Relaxed crystal structures

LaScO3 (Pm-3m), relaxed in r2SCAN:
{"group": "Pm-3m", "cell": {"a": 4.048}, "sites": [["La", "1a", 0, 0, 0], ["Sc", "1b", 0.5, 0.5, 0.5], ["O", "3c", 0, 0.5, 0.5]]}

Li2ScAlO4 (I-4m2), relaxed in r2SCAN:
{"group": "I-4m2", "cell": {"a": 4.028, "c": 8.886}, "sites": [["Sc", "2a", 0, 0, 0], ["Al", "2c", 0, 0.5, 0.25], ["Li", "2b", 0, 0, 0.5], ["Li", "2d", 0, 0.5, 0.75], ["O", "4e", 0, 0, 0.2395], ["O", "4f", 0, 0.5, 0.0398]]}

Li2ScGaO4 (I-4m2), relaxed in r2SCAN:
{"group": "I-4m2", "cell": {"a": 4.113, "c": 8.86}, "sites": [["Sc", "2a", 0, 0, 0], ["Ga", "2c", 0, 0.5, 0.25], ["Li", "2b", 0, 0, 0.5], ["Li", "2d", 0, 0.5, 0.75], ["O", "4e", 0, 0, 0.239], ["O", "4f", 0, 0.5, 0.0292]]}

Li2ScAlO4 (P2/m), relaxed in r2SCAN:
{"group": "P2/m", "cell": {"a": 5.123, "b": 2.952, "c": 5.111, "beta": 109.74}, "sites": [["Sc", "1a", 0, 0, 0], ["Al", "1e", 0.5, 0.5, 0], ["Li", "1f", 0, 0.5, 0.5], ["Li", "1g", 0.5, 0, 0.5], ["O", "2m", 0.7237, 0, 0.2207], ["O", "2n", 0.2631, 0.5, 0.2247]]}

LiScTiO4 (I-4m2), relaxed in r2SCAN:
{"group": "I-4m2", "cell": {"a": 3.999, "c": 9.335}, "sites": [["Sc", "2a", 0, 0, 0], ["Ti", "2c", 0, 0.5, 0.25], ["Li", "2b", 0, 0, 0.5], ["O", "4e", 0, 0, 0.2301], ["O", "4f", 0, 0.5, 0.0411]]}

LiScTiO4 (C2), relaxed in r2SCAN:
{"group": "C2", "cell": {"a": 5.723, "b": 5.733, "c": 5.433, "beta": 121.4}, "sites": [["Sc", "2a", 0, 0, 0], ["Li", "2a", 0, 0.5024, 0], ["Ti", "2b", 0, 0.2885, 0.5], ["O", "4c", 0.2383, 0.9961, 0.4615], ["O", "4c", 0.7917, 0.2504, 0.0809]]}

LiScTiO4 (P1), relaxed in r2SCANh:
{"group": "P1", "cell": {"a": 4.065, "b": 3.996, "c": 5.472, "alpha": 111.9, "beta": 111.77, "gamma": 89.89}, "sites": [["Sc", "1a", 0, 0, 0], ["Li", "1a", 0.5443, 0.5404, 0.0822], ["Ti", "1a", 0.2852, 0.8063, 0.5137], ["O", "1a", 0.2287, 0.2273, 0.4631], ["O", "1a", 0.757, 0.7828, 0.5431], ["O", "1a", 0.0484, 0.5497, 0.0969], ["O", "1a", 0.463, 0.9718, 0.9291]]}

LiScTiO4 (Cm), relaxed in r2SCANh:
{"group": "Cm", "cell": {"a": 10.199, "b": 4.026, "c": 4.017, "beta": 113.85}, "sites": [["Sc", "2a", 0, 0, 0], ["Li", "2a", 0.5466, 0, 0.5437], ["Ti", "2a", 0.258, 0, 0.8166], ["O", "2a", 0.2329, 0, 0.229], ["O", "2a", 0.7733, 0, 0.7869], ["O", "2a", 0.0506, 0, 0.5528], ["O", "2a", 0.4658, 0, 0.977]]}

LiScTiO4 (C2), relaxed in r2SCANh:
{"group": "C2", "cell": {"a": 5.706, "b": 5.717, "c": 5.426, "beta": 121.37}, "sites": [["Sc", "2a", 0, 0, 0], ["Li", "2a", 0, 0.5024, 0], ["Ti", "2b", 0, 0.2884, 0.5], ["O", "4c", 0.2382, 0.996, 0.4611], ["O", "4c", 0.7922, 0.2505, 0.0818]]}

LiScTiO4 (Cm), relaxed in r2SCAN:
{"group": "Cm", "cell": {"a": 10.215, "b": 3.944, "c": 4.124, "beta": 114.02}, "sites": [["Sc", "2a", 0, 0, 0], ["Li", "2a", 0.4642, 0, 0.4687], ["Ti", "2a", 0.2444, 0, 0.7841], ["O", "2a", 0.2307, 0, 0.2093], ["O", "2a", 0.7706, 0, 0.7659], ["O", "2a", 0.037, 0, 0.5347], ["O", "2a", 0.4544, 0, 0.9541]]}
